Relaxed structures from a DFT study of interstitial H at the coincidence interface of B20 CoSi(001) with Ti(0001)

They can include metastable forms and reference structures, such as a clean host or a free molecule. Learned potentials proposed many of the starting structures, and made any amorphous part.

A periodic cell (Co72HSi72Ti60), relaxed in r2SCAN with the first 39 atoms held:
205
Lattice="8.7644 0 0 -4.3822 13.1466 0 -0.5568 0.8516 22.4265" pbc="T T T"
Ti 0.111 4.222 18.52
Ti 4.551 6.603 18.522
Ti 4.428 11.947 18.452
Ti 4.497 1.356 18.684
Ti 0.084 9.249 18.672
Ti 2.911 4.484 18.986
Ti -1.334 6.698 18.956
Ti -2.708 9.281 19.018
Ti 7.466 1.507 19.138
Ti 1.796 1.921 19.108
Ti 3.014 9.566 19.143
Ti 6.134 4.07 19.152
Ti 1.827 7.018 19.178
Ti 1.752 12.111 19.162
Ti -1.797 12.254 19.228
Si -0.18 3.221 20.836
Si 4.22 3.202 20.804
Co 0.727 5.451 20.755
Co 5.112 5.558 20.763
Si 4.209 7.787 20.784
Co 0.681 0.978 20.904
Co 5.21 1.097 20.881
Si -0.12 7.792 20.871
Co 0.829 9.996 20.851
Co 5.079 10.062 20.914
Si 4.046 12.08 20.899
Si -0.081 12.095 21.037
Si 2.914 1.052 21.503
Si -1.48 5.448 21.462
Si 2.891 5.506 21.492
Si -1.456 9.915 21.501
Co 2.01 3.299 21.65
Co -2.36 7.752 21.628
Co 6.377 3.297 21.727
Co 2.012 7.764 21.725
Si 7.277 1.048 21.767
Si 2.903 9.891 21.763
Co -2.349 12.098 21.817
Co 1.991 12.1 21.922
Co 0.374 5.916 0.529
Co 4.762 5.944 0.515
Co 0.411 1.54 0.605
Co 4.747 1.517 0.56
Si 1.255 3.778 0.567
Si 5.623 3.788 0.573
Si 1.244 8.168 0.648
Si 5.655 8.184 0.617
Co 0.368 10.275 0.668
Co 4.771 10.345 0.683
Si -3.118 12.534 0.714
Si 1.228 12.552 0.732
Si 2.623 1.588 1.422
Co 3.497 3.726 1.445
Si -1.769 5.959 1.355
Si 2.624 5.954 1.397
Si 6.995 1.595 1.456
Co -0.883 3.724 1.462
Co -0.893 8.104 1.494
Co 3.506 8.105 1.518
Si -1.759 10.342 1.49
Si 2.627 10.347 1.548
Co -0.891 12.505 1.556
Co 3.497 12.507 1.586
Co 1.3 4.64 2.737
Co 5.676 4.647 2.729
Co 1.301 0.289 2.826
Co 5.676 0.288 2.828
Si 0.424 2.418 2.827
Si 4.799 2.418 2.82
Si 0.422 6.774 2.788
Si 4.819 6.779 2.797
Co 1.293 9.017 2.803
Co 5.678 9.024 2.795
Si 0.422 11.182 2.879
Si 4.818 11.187 2.89
Si -0.951 4.597 3.6
Si 3.442 4.593 3.605
Si -0.942 8.981 3.642
Si 3.434 0.232 3.683
Si 7.815 0.233 3.699
Co 2.572 2.46 3.694
Co 6.945 2.462 3.699
Co -1.818 6.831 3.658
Co 2.566 6.83 3.661
Si 3.449 8.98 3.661
Co -1.812 11.235 3.731
Co 2.565 11.236 3.743
Co 0.37 5.909 4.926
Co 4.762 5.912 4.939
Co 0.372 1.549 4.998
Co 4.758 1.549 4.998
Si 1.241 3.772 4.997
Si 5.621 3.776 5.009
Si 1.251 8.16 4.995
Si 5.634 8.163 5.013
Co 0.368 10.314 4.998
Co 4.761 10.316 5.009
Si -3.135 12.556 5.077
Si 1.245 12.558 5.073
Si -1.775 5.961 5.792
Si 2.622 5.952 5.782
Co -0.902 8.127 5.849
Si 2.611 1.592 5.869
Si 6.989 1.594 5.875
Co -0.9 3.719 5.87
Co 3.49 3.718 5.874
Co 3.492 8.116 5.86
Si -1.77 10.375 5.867
Si 2.63 10.368 5.862
Co -0.898 12.515 5.936
Co 3.486 12.506 5.948
Co 1.296 4.642 7.115
Co 5.672 4.646 7.145
Si 0.424 6.794 7.118
Co 1.308 9.045 7.12
Co 1.298 0.28 7.225
Co 5.689 0.279 7.229
Si 4.805 6.797 7.188
Co -3.091 9.044 7.16
Si 0.414 2.413 7.257
Si 4.806 2.417 7.275
Si 0.43 11.198 7.252
Si 4.805 11.192 7.309
Si -0.977 4.601 7.978
Si 3.444 4.606 8.006
Co 2.576 6.801 7.966
Co -1.823 6.877 7.988
Si -0.951 8.996 7.984
Si 3.46 8.979 8.016
Co 2.58 2.466 8.105
Co -1.825 11.235 8.13
Co 2.575 11.195 8.13
Si -0.948 13.366 8.108
Si 3.437 13.358 8.114
Co 6.935 2.485 8.151
Co 0.334 5.925 9.197
Co 4.755 5.922 9.32
Si 1.27 8.137 9.27
Co 0.372 10.248 9.332
Co 0.358 1.554 9.431
Si 1.227 3.817 9.408
Co 4.75 1.526 9.453
Si 5.667 8.122 9.52
Co 4.763 10.252 9.463
Si 5.625 3.78 9.618
Si 1.25 12.473 9.554
Si -3.114 12.533 9.662
Si -1.751 6.014 10.089
Co 3.426 7.97 10.119
Si 2.403 5.949 10.169
Co -0.788 8.056 10.197
Si -1.756 10.197 10.221
Si 2.587 1.601 10.278
Si 6.957 1.605 10.311
Co -0.872 3.785 10.295
Co 3.41 3.884 10.255
Si 2.542 10.201 10.31
Co 3.457 12.402 10.324
Co -0.889 12.491 10.344
Ti 5.546 5.283 11.94
Ti 0.079 5.652 11.943
Ti 1.408 8.263 11.863
Ti 0.048 0.579 12.011
Ti 4.538 2.7 12.023
Ti 1.415 3.157 12.003
Ti 0.165 10.793 11.964
Ti 4.393 8.517 12.056
Ti -3.041 11.222 12.133
Ti 1.304 13.362 12.08
Ti -1.425 8.515 12.403
Ti 7.383 3.166 12.506
Ti -1.412 13.572 12.527
Ti 2.942 5.847 12.585
Ti 3.013 11.178 12.622
H 4.567 6.718 12.685
Ti -1.482 6.337 14.209
Ti 7.27 1.098 14.324
Ti 2.973 3.726 14.289
Ti 1.159 6.848 14.313
Ti 2.866 8.999 14.294
Ti -3.172 9.504 14.331
Ti 1.244 1.577 14.351
Ti 5.611 4.127 14.379
Ti -1.417 11.625 14.391
Ti 1.187 12.051 14.441
Ti 0.279 4.235 14.586
Ti 4.683 6.85 14.597
Ti 0.225 9.473 14.648
Ti 4.613 1.533 14.707
Ti -4.114 12.144 14.707
Ti 2.853 5.705 16.369
Ti -1.588 8.257 16.439
Ti 7.229 3.019 16.482
Ti 2.774 10.911 16.473
Ti -1.571 13.55 16.578
Ti 1.872 3.111 16.697
Ti 6.272 5.62 16.691
Ti 0.206 6.17 16.73
Ti 1.845 8.344 16.745
Ti 0.19 0.922 16.796
Ti 4.514 3.494 16.849
Ti 4.486 8.756 16.783
Ti -2.529 10.909 16.781
Ti 1.901 13.564 16.792
Ti 0.108 11.406 16.904

A periodic cell (Co72HSi72Ti60), relaxed in r2SCAN with the first 39 atoms held:
205
Lattice="8.7644 0 0 -4.3822 13.1466 0 -0.5568 0.8516 22.4265" pbc="T T T"
Ti 0.111 4.222 18.52
Ti 4.551 6.603 18.522
Ti 4.428 11.947 18.452
Ti 4.497 1.356 18.684
Ti 0.084 9.249 18.672
Ti 2.911 4.484 18.986
Ti -1.334 6.698 18.956
Ti -2.708 9.281 19.018
Ti 7.466 1.507 19.138
Ti 1.796 1.921 19.108
Ti 3.014 9.566 19.143
Ti 6.134 4.07 19.152
Ti 1.827 7.018 19.178
Ti 1.752 12.111 19.162
Ti -1.797 12.254 19.228
Si -0.18 3.221 20.836
Si 4.22 3.202 20.804
Co 0.727 5.451 20.755
Co 5.112 5.558 20.763
Si 4.209 7.787 20.784
Co 0.681 0.978 20.904
Co 5.21 1.097 20.881
Si -0.12 7.792 20.871
Co 0.829 9.996 20.851
Co 5.079 10.062 20.914
Si 4.046 12.08 20.899
Si -0.081 12.095 21.037
Si 2.914 1.052 21.503
Si -1.48 5.448 21.462
Si 2.891 5.506 21.492
Si -1.456 9.915 21.501
Co 2.01 3.299 21.65
Co -2.36 7.752 21.628
Co 6.377 3.297 21.727
Co 2.012 7.764 21.725
Si 7.277 1.048 21.767
Si 2.903 9.891 21.763
Co -2.349 12.098 21.817
Co 1.991 12.1 21.922
Co 0.375 5.915 0.529
Co 4.764 5.944 0.515
Co 0.412 1.539 0.605
Co 4.749 1.516 0.56
Si 1.256 3.778 0.567
Si 5.624 3.787 0.574
Si 1.246 8.168 0.649
Si 5.657 8.184 0.617
Co 0.37 10.275 0.668
Co 4.772 10.345 0.683
Si -3.116 12.534 0.714
Si 1.229 12.552 0.732
Si 2.626 1.587 1.422
Co 3.499 3.724 1.446
Si -1.766 5.958 1.355
Si 2.627 5.953 1.397
Si 6.997 1.595 1.456
Co -0.881 3.723 1.463
Co -0.891 8.103 1.494
Co 3.508 8.104 1.518
Si -1.757 10.341 1.49
Si 2.629 10.346 1.548
Co -0.889 12.504 1.556
Co 3.499 12.506 1.586
Co 1.303 4.638 2.737
Co 5.68 4.646 2.729
Co 1.305 0.287 2.826
Co 5.68 0.287 2.828
Si 0.428 2.417 2.827
Si 4.802 2.416 2.82
Si 0.426 6.773 2.788
Si 4.822 6.778 2.797
Co 1.297 9.016 2.803
Co 5.681 9.023 2.796
Si 0.426 11.181 2.879
Si 4.822 11.186 2.891
Si -0.947 4.595 3.601
Si 3.446 4.591 3.606
Si -0.938 8.98 3.642
Si 3.438 0.23 3.684
Si 7.82 0.231 3.699
Co 2.576 2.458 3.694
Co 6.949 2.46 3.699
Co -1.814 6.83 3.658
Co 2.57 6.828 3.661
Si 3.453 8.979 3.662
Co -1.808 11.233 3.731
Co 2.57 11.234 3.744
Co 0.376 5.907 4.926
Co 4.768 5.91 4.938
Co 0.378 1.546 4.999
Co 4.763 1.546 4.998
Si 1.246 3.769 4.998
Si 5.627 3.773 5.009
Si 1.256 8.159 4.995
Si 5.64 8.161 5.013
Co 0.374 10.312 4.998
Co 4.767 10.314 5.009
Si -3.129 12.554 5.079
Si 1.25 12.555 5.074
Si -1.769 5.958 5.792
Si 2.628 5.95 5.783
Co -0.895 8.124 5.85
Si 2.616 1.59 5.87
Si 6.995 1.59 5.876
Co -0.895 3.714 5.87
Co 3.495 3.715 5.874
Co 3.498 8.114 5.859
Si -1.763 10.372 5.867
Si 2.637 10.366 5.863
Co -0.892 12.512 5.937
Co 3.492 12.504 5.949
Co 1.306 4.639 7.116
Co 5.679 4.644 7.145
Si 0.432 6.791 7.117
Co 1.316 9.042 7.121
Co 1.306 0.278 7.226
Co 5.696 0.276 7.23
Si 4.814 6.795 7.185
Co -3.082 9.04 7.16
Si 0.422 2.41 7.261
Si 4.813 2.414 7.275
Si 0.436 11.195 7.253
Si 4.813 11.19 7.309
Si -0.968 4.595 7.974
Si 3.451 4.605 8.004
Co 2.587 6.803 7.966
Co -1.816 6.869 7.991
Si -0.944 8.989 7.988
Si 3.469 8.975 8.019
Co 2.588 2.466 8.108
Co -1.818 11.231 8.132
Co 2.581 11.191 8.13
Si -0.939 13.362 8.108
Si 3.445 13.352 8.117
Co 6.942 2.479 8.151
Co 0.344 5.915 9.193
Co 4.767 5.918 9.319
Si 1.279 8.133 9.266
Co 0.381 10.243 9.333
Co 0.368 1.546 9.434
Si 1.242 3.813 9.426
Co 4.758 1.522 9.453
Si 5.677 8.115 9.522
Co 4.776 10.247 9.455
Si 5.632 3.774 9.618
Si 1.258 12.467 9.557
Si -3.105 12.529 9.672
Si -1.74 5.996 10.092
Co 3.442 7.97 10.14
Si 2.42 5.955 10.163
Co -0.784 8.043 10.182
Si -1.744 10.19 10.221
Si 2.599 1.598 10.273
Si 6.968 1.6 10.313
Co -0.863 3.776 10.281
Co 3.425 3.89 10.252
Si 2.553 10.192 10.308
Co 3.464 12.386 10.33
Co -0.881 12.483 10.344
Ti 1.417 8.246 11.845
Ti 5.474 5.335 11.926
Ti 0.141 5.605 11.902
Ti 0.026 0.55 12.036
Ti 4.513 2.711 12.031
Ti 1.402 3.096 12.021
Ti 0.182 10.798 11.97
Ti 4.443 8.424 12.098
Ti -3.05 11.2 12.127
Ti 1.29 13.37 12.076
Ti -1.445 8.582 12.401
Ti 7.354 3.208 12.487
Ti -1.431 13.575 12.521
Ti 2.953 5.854 12.583
Ti 3.005 11.167 12.623
H -0.146 7.195 12.938
Ti -1.526 6.349 14.173
Ti 7.26 1.119 14.313
Ti 2.954 3.737 14.29
Ti 1.164 6.85 14.326
Ti 2.871 8.99 14.285
Ti -3.172 9.501 14.341
Ti 1.235 1.577 14.36
Ti 5.584 4.157 14.369
Ti -1.424 11.632 14.383
Ti 1.185 12.071 14.442
Ti 0.256 4.235 14.586
Ti 4.647 6.85 14.607
Ti 4.604 1.546 14.706
Ti 0.242 9.516 14.686
Ti -4.125 12.144 14.705
Ti 2.839 5.698 16.384
Ti -1.577 8.256 16.445
Ti 7.216 3.024 16.482
Ti 2.765 10.908 16.47
Ti -1.577 13.552 16.581
Ti 1.862 3.111 16.697
Ti 6.268 5.627 16.68
Ti 0.198 6.166 16.724
Ti 1.848 8.337 16.743
Ti 0.183 0.924 16.796
Ti 4.507 3.501 16.848
Ti 4.489 8.755 16.787
Ti -2.528 10.909 16.779
Ti 1.898 13.571 16.789
Ti 0.106 11.419 16.91

A periodic cell (Co72HSi72Ti60), relaxed in r2SCAN with the first 39 atoms held:
205
Lattice="8.7644 0 0 -4.3822 13.1466 0 -0.5568 0.8516 22.4265" pbc="T T T"
Ti 0.111 4.222 18.52
Ti 4.551 6.603 18.522
Ti 4.428 11.947 18.452
Ti 4.497 1.356 18.684
Ti 0.084 9.249 18.672
Ti 2.911 4.484 18.986
Ti -1.334 6.698 18.956
Ti -2.708 9.281 19.018
Ti 7.466 1.507 19.138
Ti 1.796 1.921 19.108
Ti 3.014 9.566 19.143
Ti 6.134 4.07 19.152
Ti 1.827 7.018 19.178
Ti 1.752 12.111 19.162
Ti -1.797 12.254 19.228
Si -0.18 3.221 20.836
Si 4.22 3.202 20.804
Co 0.727 5.451 20.755
Co 5.112 5.558 20.763
Si 4.209 7.787 20.784
Co 0.681 0.978 20.904
Co 5.21 1.097 20.881
Si -0.12 7.792 20.871
Co 0.829 9.996 20.851
Co 5.079 10.062 20.914
Si 4.046 12.08 20.899
Si -0.081 12.095 21.037
Si 2.914 1.052 21.503
Si -1.48 5.448 21.462
Si 2.891 5.506 21.492
Si -1.456 9.915 21.501
Co 2.01 3.299 21.65
Co -2.36 7.752 21.628
Co 6.377 3.297 21.727
Co 2.012 7.764 21.725
Si 7.277 1.048 21.767
Si 2.903 9.891 21.763
Co -2.349 12.098 21.817
Co 1.991 12.1 21.922
Co 0.376 5.915 0.529
Co 4.764 5.944 0.515
Co 0.413 1.539 0.605
Co 4.749 1.516 0.56
Si 1.257 3.778 0.567
Si 5.625 3.787 0.574
Si 1.246 8.168 0.649
Si 5.658 8.183 0.617
Co 0.37 10.274 0.668
Co 4.773 10.344 0.683
Si -3.116 12.534 0.714
Si 1.23 12.552 0.732
Si 2.627 1.587 1.422
Co 3.5 3.724 1.446
Si -1.766 5.958 1.355
Si 2.627 5.953 1.397
Si 6.998 1.595 1.456
Co -0.88 3.723 1.463
Co -0.89 8.102 1.494
Co 3.509 8.104 1.518
Si -1.756 10.341 1.49
Si 2.63 10.346 1.548
Co -0.888 12.504 1.556
Co 3.5 12.506 1.586
Co 1.305 4.638 2.737
Co 5.681 4.645 2.729
Co 1.307 0.287 2.826
Co 5.681 0.287 2.828
Si 0.429 2.417 2.827
Si 4.804 2.416 2.82
Si 0.427 6.772 2.788
Si 4.824 6.778 2.797
Co 1.298 9.016 2.804
Co 5.683 9.023 2.796
Si 0.427 11.181 2.879
Si 4.823 11.185 2.891
Si -0.945 4.595 3.601
Si 3.447 4.591 3.606
Si -0.937 8.979 3.643
Si 3.44 0.23 3.684
Si 7.821 0.231 3.699
Co 2.578 2.458 3.694
Co 6.95 2.46 3.699
Co -1.813 6.829 3.659
Co 2.572 6.827 3.661
Si 3.455 8.979 3.662
Co -1.806 11.233 3.731
Co 2.571 11.233 3.744
Co 0.377 5.907 4.926
Co 4.771 5.91 4.939
Co 0.38 1.546 4.999
Co 4.766 1.546 4.998
Si 1.248 3.769 4.997
Si 5.629 3.773 5.01
Si 1.258 8.158 4.995
Si 5.642 8.161 5.013
Co 0.376 10.311 4.998
Co 4.769 10.313 5.009
Si -3.127 12.553 5.078
Si 1.253 12.555 5.074
Si 2.631 5.95 5.782
Si -1.767 5.958 5.794
Si 2.619 1.589 5.869
Si 6.997 1.59 5.876
Co -0.893 3.715 5.87
Co 3.498 3.715 5.873
Co -0.893 8.123 5.851
Co 3.501 8.113 5.86
Si -1.761 10.372 5.867
Si 2.64 10.366 5.863
Co -0.889 12.512 5.937
Co 3.494 12.503 5.949
Co 1.308 4.638 7.115
Co 5.683 4.645 7.146
Si 0.435 6.791 7.118
Co 1.321 9.041 7.121
Co 1.309 0.277 7.226
Co 5.699 0.275 7.231
Si 4.818 6.796 7.189
Co -3.078 9.039 7.16
Si 0.424 2.409 7.259
Si 4.817 2.414 7.276
Si 0.44 11.194 7.252
Si 4.816 11.188 7.309
Si -0.966 4.596 7.975
Si 3.456 4.605 8.004
Co 2.59 6.8 7.966
Co -1.814 6.872 7.997
Si -0.941 8.989 7.986
Si 3.474 8.973 8.019
Co 2.593 2.464 8.105
Co -1.815 11.231 8.13
Co 2.585 11.191 8.132
Si -0.936 13.363 8.108
Si 3.447 13.352 8.116
Co 6.944 2.481 8.152
Co 0.349 5.917 9.191
Co 4.772 5.917 9.322
Si 1.288 8.133 9.269
Co 0.386 10.241 9.331
Co 0.37 1.545 9.431
Si 1.245 3.812 9.411
Co 4.762 1.522 9.456
Si 5.685 8.11 9.546
Co 4.78 10.242 9.457
Si 5.639 3.778 9.629
Si 1.262 12.466 9.558
Si -3.103 12.527 9.669
Si -1.729 5.991 10.098
Co 3.444 7.962 10.136
Si 2.418 5.95 10.166
Co -0.768 8.043 10.191
Si -1.739 10.193 10.216
Si 2.6 1.6 10.275
Si 6.97 1.602 10.313
Co -0.854 3.773 10.282
Co 3.427 3.888 10.252
Si 2.556 10.185 10.309
Co 3.467 12.386 10.329
Co -0.879 12.483 10.343
Ti 5.476 5.384 11.947
Ti 0.129 5.645 11.942
Ti 1.395 8.256 11.864
Ti 0.036 0.563 12.024
Ti 4.51 2.721 12.036
Ti 1.401 3.125 12.006
Ti 0.168 10.791 11.966
Ti 4.391 8.437 12.094
Ti -3.051 11.193 12.127
Ti 1.293 13.37 12.078
Ti -1.451 8.497 12.377
Ti 7.356 3.222 12.485
Ti -1.426 13.57 12.519
Ti 2.937 5.847 12.587
Ti 3.003 11.179 12.616
H 5.847 7.197 12.991
Ti -1.483 6.332 14.198
Ti 7.261 1.122 14.309
Ti 2.959 3.735 14.291
Ti 1.161 6.849 14.321
Ti 2.869 9.005 14.294
Ti 1.241 1.578 14.354
Ti 5.587 4.151 14.371
Ti -3.162 9.532 14.351
Ti -1.424 11.641 14.39
Ti 1.184 12.059 14.44
Ti 0.267 4.231 14.583
Ti 4.653 6.851 14.589
Ti 0.216 9.476 14.641
Ti 4.603 1.54 14.702
Ti -4.128 12.152 14.698
Ti 2.837 5.701 16.382
Ti 7.217 3.026 16.48
Ti -1.582 8.261 16.455
Ti 2.771 10.912 16.475
Ti -1.574 13.554 16.582
Ti 1.864 3.111 16.697
Ti 6.266 5.626 16.687
Ti 0.197 6.166 16.728
Ti 1.839 8.344 16.741
Ti 0.182 0.925 16.792
Ti 4.509 3.499 16.849
Ti 4.484 8.753 16.783
Ti -2.536 10.914 16.779
Ti 1.895 13.568 16.786
Ti 0.103 11.407 16.9

A periodic cell (Co72HSi72Ti60), relaxed in r2SCAN with the first 39 atoms held:
205
Lattice="8.7644 0 0 -4.3822 13.1466 0 -0.5568 0.8516 22.4265" pbc="T T T"
Ti 0.111 4.222 18.52
Ti 4.551 6.603 18.522
Ti 4.428 11.947 18.452
Ti 4.497 1.356 18.684
Ti 0.084 9.249 18.672
Ti 2.911 4.484 18.986
Ti -1.334 6.698 18.956
Ti -2.708 9.281 19.018
Ti 7.466 1.507 19.138
Ti 1.796 1.921 19.108
Ti 3.014 9.566 19.143
Ti 6.134 4.07 19.152
Ti 1.827 7.018 19.178
Ti 1.752 12.111 19.162
Ti -1.797 12.254 19.228
Si -0.18 3.221 20.836
Si 4.22 3.202 20.804
Co 0.727 5.451 20.755
Co 5.112 5.558 20.763
Si 4.209 7.787 20.784
Co 0.681 0.978 20.904
Co 5.21 1.097 20.881
Si -0.12 7.792 20.871
Co 0.829 9.996 20.851
Co 5.079 10.062 20.914
Si 4.046 12.08 20.899
Si -0.081 12.095 21.037
Si 2.914 1.052 21.503
Si -1.48 5.448 21.462
Si 2.891 5.506 21.492
Si -1.456 9.915 21.501
Co 2.01 3.299 21.65
Co -2.36 7.752 21.628
Co 6.377 3.297 21.727
Co 2.012 7.764 21.725
Si 7.277 1.048 21.767
Si 2.903 9.891 21.763
Co -2.349 12.098 21.817
Co 1.991 12.1 21.922
Co 0.375 5.915 0.528
Co 4.763 5.943 0.514
Co 0.412 1.538 0.604
Co 4.748 1.515 0.56
Si 1.256 3.777 0.566
Si 5.624 3.787 0.573
Si 1.245 8.167 0.648
Si 5.656 8.183 0.616
Co 0.37 10.274 0.668
Co 4.772 10.344 0.683
Si -3.117 12.533 0.714
Si 1.229 12.551 0.732
Si 2.625 1.585 1.421
Co 3.498 3.723 1.444
Si -1.767 5.957 1.354
Si 2.626 5.951 1.396
Si 6.996 1.593 1.455
Co -0.881 3.721 1.461
Co -0.892 8.102 1.493
Co 3.507 8.103 1.517
Si -1.758 10.34 1.489
Si 2.628 10.345 1.547
Co -0.889 12.502 1.556
Co 3.498 12.504 1.585
Co 1.302 4.636 2.736
Co 5.678 4.643 2.728
Co 1.304 0.285 2.826
Co 5.679 0.284 2.828
Si 0.427 2.414 2.826
Si 4.801 2.414 2.819
Si 0.425 6.771 2.787
Si 4.821 6.776 2.796
Co 1.296 9.014 2.803
Co 5.68 9.021 2.795
Si 0.425 11.179 2.879
Si 4.821 11.184 2.89
Si -0.948 4.592 3.598
Si 3.444 4.589 3.603
Si -0.939 8.977 3.641
Si 3.437 0.227 3.683
Si 7.818 0.228 3.699
Co 2.576 2.454 3.693
Co 6.948 2.457 3.697
Co -1.816 6.827 3.657
Co 2.569 6.825 3.66
Si 3.452 8.976 3.661
Co -1.809 11.23 3.731
Co 2.569 11.231 3.744
Co 0.374 5.904 4.923
Co 4.766 5.907 4.936
Co 0.376 1.542 4.997
Co 4.762 1.542 4.997
Si 1.245 3.766 4.994
Si 5.625 3.77 5.006
Si 1.255 8.156 4.994
Si 5.638 8.158 5.011
Co 0.372 10.308 4.998
Co 4.765 10.311 5.009
Si -3.131 12.55 5.077
Si 1.249 12.551 5.074
Si 2.627 5.946 5.78
Si -1.771 5.954 5.789
Co -0.897 8.121 5.848
Si 2.615 1.584 5.867
Si 6.993 1.586 5.874
Co -0.896 3.711 5.865
Co 3.494 3.71 5.87
Co 3.495 8.11 5.859
Si -1.765 10.368 5.867
Si 2.634 10.362 5.864
Co -0.893 12.507 5.937
Co 3.49 12.499 5.949
Co 1.303 4.635 7.111
Co 5.678 4.639 7.141
Si 0.43 6.786 7.115
Co 1.314 9.036 7.122
Si 4.811 6.79 7.183
Co -3.085 9.035 7.16
Co -3.078 13.419 7.224
Co 1.312 13.417 7.23
Si 0.421 2.405 7.253
Si 4.812 2.41 7.274
Si 0.435 11.19 7.256
Si 4.811 11.184 7.309
Si -0.97 4.591 7.97
Si 3.45 4.599 7.998
Co 2.584 6.795 7.965
Co -1.82 6.863 7.986
Si -0.948 8.982 7.984
Si 3.467 8.968 8.019
Co 2.588 2.458 8.103
Co 6.94 2.477 8.146
Co -1.817 11.227 8.133
Co 2.577 11.188 8.135
Si 3.442 13.349 8.113
Si -0.939 13.361 8.104
Co 0.342 5.911 9.189
Co 4.764 5.908 9.313
Si 1.274 8.121 9.266
Co 0.378 10.231 9.336
Co 0.366 1.544 9.426
Si 1.239 3.808 9.403
Co 4.754 1.518 9.455
Si 5.673 8.103 9.529
Co 4.773 10.239 9.454
Si 5.631 3.769 9.624
Si 1.259 12.465 9.569
Si -3.111 12.525 9.66
Si -1.742 5.977 10.085
Co 3.44 7.954 10.137
Co 3.419 3.883 10.246
Si 2.411 5.942 10.167
Co -0.793 8.022 10.18
Si -1.751 10.176 10.218
Si 2.59 1.599 10.281
Si 6.969 1.603 10.303
Co -0.859 3.773 10.28
Si 2.555 10.184 10.307
Co 3.467 12.384 10.33
Co -0.886 12.48 10.339
Ti 1.434 8.239 11.844
Ti 5.471 5.353 11.932
Ti 0.109 5.658 11.947
Ti 0.169 10.872 11.931
Ti 0.044 0.579 12.011
Ti 4.495 2.729 12.041
Ti 1.398 3.15 12.003
Ti 4.404 8.449 12.098
Ti -3.036 11.21 12.13
Ti 1.314 13.405 12.089
Ti -1.448 8.489 12.376
Ti 7.351 3.213 12.482
Ti -1.412 13.566 12.53
Ti 2.944 5.848 12.587
Ti 3.014 11.182 12.613
H 0.172 9.234 12.819
Ti -1.516 6.351 14.183
Ti 7.271 1.123 14.316
Ti 1.246 1.581 14.35
Ti 2.957 3.738 14.294
Ti 1.155 6.845 14.318
Ti 2.885 8.998 14.305
Ti -3.165 9.493 14.334
Ti 5.584 4.158 14.369
Ti -1.422 11.627 14.399
Ti 1.187 12.073 14.439
Ti 0.256 4.24 14.58
Ti 4.647 6.857 14.595
Ti 4.611 1.548 14.709
Ti 0.252 9.496 14.716
Ti -4.116 12.146 14.699
Ti 2.84 5.702 16.379
Ti 7.218 3.028 16.482
Ti -1.576 8.263 16.46
Ti 2.767 10.912 16.473
Ti -1.576 13.555 16.579
Ti 1.863 3.113 16.697
Ti 6.267 5.629 16.684
Ti 0.201 6.169 16.73
Ti 0.185 0.926 16.791
Ti 1.853 8.335 16.751
Ti 4.49 8.754 16.786
Ti -2.53 10.912 16.782
Ti 1.901 13.574 16.79
Ti 4.509 3.503 16.851
Ti 0.107 11.422 16.913
